Relaxed structures from a DFT study of interstitial Ta in Si3N4 (P63/m)

They can include metastable forms, forms that only their symmetry keeps from distorting, and reference structures, such as a clean host or a free molecule. Many lattices were held, and may come from another functional. Learned potentials proposed many of the starting structures, and made any amorphous part.

A supercell with the defect (96 N, 72 Si and 1 Ta atoms, net moment 1 μB), relaxed in HSE06:
169
Lattice="0 -13.173 0 11.4082 -6.5865 0 -3.8027 6.5865 11.6245" pbc="T T T"
Ta 3.802 -6.588 0
N 8.629 -15.353 0.727
Si 5.384 -14.696 0.729
Si 10.036 -14.335 0.729
N 5.206 -12.969 0.727
N 1.381 -11.194 0.717
N 8.982 -11.197 0.727
Si -0.205 -10.489 0.722
Si 7.397 -10.488 0.729
N 0.022 -8.773 0.728
N 7.587 -8.768 0.728
Si 9.187 -8.106 0.722
N 9.004 -6.38 0.717
N 1.023 -2.185 0.717
N 3.8 -2.218 0.728
Si 2.427 -1.163 0.722
N 4.763 -8.699 0.751
Si 1.635 -8.11 0.763
Si 6.207 -7.704 0.763
N 1.493 -6.362 0.751
N 5.151 -4.701 0.75
Si 3.568 -3.945 0.762
N 10.388 -17.582 2.168
Si 7.815 -15.843 2.18
N 6.224 -15.15 2.178
N 2.396 -13.378 2.168
N 10.008 -13.381 2.179
Si 5.188 -12.02 2.18
Si 2.214 -11.65 2.171
Si 9.813 -11.656 2.18
N 3.81 -10.982 2.183
N 6.585 -10.989 2.178
Si 3.999 -9.266 2.219
N 2.392 -8.632 2.235
N 10.033 -8.559 2.168
N 6.278 -6.786 2.234
Si 1.384 -5.417 2.219
Si 8.983 -5.43 2.171
Si 6.024 -5.077 2.218
N -0.007 -4.395 2.182
N 7.605 -4.383 2.181
N 2.738 -4.344 2.233
Si 0.212 -2.678 2.171
N 8.617 -15.34 3.632
Si 5.397 -14.69 3.636
Si 10.023 -14.327 3.636
N 5.224 -12.966 3.632
N 1.369 -11.212 3.622
N 8.976 -11.214 3.632
Si -0.213 -10.502 3.623
Si 7.396 -10.503 3.636
N -0.013 -8.786 3.646
N 7.615 -8.792 3.645
Si 9.201 -8.106 3.623
N 9.025 -6.381 3.621
N 1.014 -2.166 3.621
N 3.806 -2.183 3.645
Si 2.42 -1.151 3.623
N 4.825 -8.754 3.655
Si 1.577 -8.119 3.662
Si 6.242 -7.748 3.662
N 1.415 -6.388 3.655
N 5.169 -4.619 3.655
Si 3.589 -3.893 3.662
Si 5.184 -12.017 5.085
Si 2.211 -11.653 5.07
N 3.803 -10.977 5.081
N 6.586 -10.997 5.088
Si 4.013 -9.26 5.103
N 2.425 -8.561 5.108
N -1.409 -6.791 5.088
N 6.202 -6.792 5.108
Si 1.383 -5.432 5.103
Si 8.986 -5.432 5.07
Si -1.59 -5.067 5.085
Si 6.013 -5.068 5.103
N 0.001 -4.392 5.08
N 2.781 -4.406 5.108
N 7.604 -4.391 5.08
Si 0.211 -2.675 5.07
Si 7.815 -2.675 5.085
N -1.373 -1.972 5.073
N 6.231 -1.971 5.088
N 2.395 -0.203 5.074
N -1.022 2.175 5.074
N 8.625 -15.349 6.536
N 5.211 -12.968 6.536
N 1.377 -11.199 6.517
N 8.98 -11.202 6.536
Si -0.21 -10.5 6.522
Si 7.396 -10.498 6.539
N 0 -8.784 6.544
N 7.607 -8.782 6.544
Si 9.198 -8.105 6.522
Si -1.381 -7.743 6.54
N 9.008 -6.381 6.516
N 1.022 -2.18 6.516
N 3.802 -2.195 6.544
Si 5.393 -1.519 6.539
Si 2.42 -1.155 6.522
N 4.824 -8.762 6.551
Si 1.591 -8.107 6.555
Si 6.226 -7.741 6.555
N 1.407 -6.383 6.551
N 5.176 -4.614 6.551
Si 3.592 -3.912 6.554
Si 5.188 -12.019 7.988
N 3.816 -10.974 7.979
N 6.594 -11.007 7.992
Si 4.016 -9.258 8.002
N 2.433 -8.547 8.003
N -1.421 -6.794 7.992
N 6.185 -6.792 8.004
Si 1.383 -5.436 8.002
Si -1.595 -5.07 7.988
Si 6.009 -5.066 8.001
N -0.004 -4.404 7.979
N 2.79 -4.421 8.003
N 7.596 -4.381 7.978
Si 0.214 -2.694 7.962
Si 7.815 -2.67 7.988
N -1.366 -1.968 7.97
N 6.235 -1.959 7.992
N 2.387 -0.199 7.97
Si -2.44 1.161 7.962
Si 2.225 1.532 7.963
N -1.021 2.166 7.97
Si 7.396 -10.503 9.444
N -0.007 -8.779 9.443
N 7.606 -8.79 9.442
Si -1.385 -7.74 9.445
N -2.421 -4.61 9.446
N 1.066 -2.244 9.389
N 3.809 -2.191 9.443
Si -2.221 -1.509 9.406
Si 5.398 -1.517 9.444
Si 2.418 -1.169 9.406
N -2.476 0.199 9.389
N 5.203 0.208 9.446
N 1.41 2.044 9.391
Si -0.197 2.678 9.407
N -2.782 4.402 9.446
N 4.823 -8.764 9.456
Si 1.589 -8.109 9.453
Si 6.229 -7.743 9.453
N 1.406 -6.381 9.457
N 5.179 -4.614 9.456
Si 3.591 -3.908 9.453
Si 5.176 -12.011 10.895
N 3.781 -10.986 10.897
N 6.583 -10.993 10.897
Si 4.009 -9.27 10.903
N 2.422 -8.565 10.908
N -1.403 -6.79 10.897
N 6.207 -6.793 10.907
Si 1.375 -5.422 10.902
Si -1.581 -5.062 10.895
Si 6.025 -5.067 10.902
N 0.004 -4.367 10.896
N 2.78 -4.402 10.907
N 7.625 -4.406 10.896
Si 7.814 -2.686 10.895
Si 0.235 -2.638 10.861
N 6.229 -1.977 10.897
N -1.35 -1.889 10.873
N 2.309 -0.225 10.874
Si -2.404 1.116 10.862
Si 2.17 1.524 10.862
N -0.959 2.111 10.874
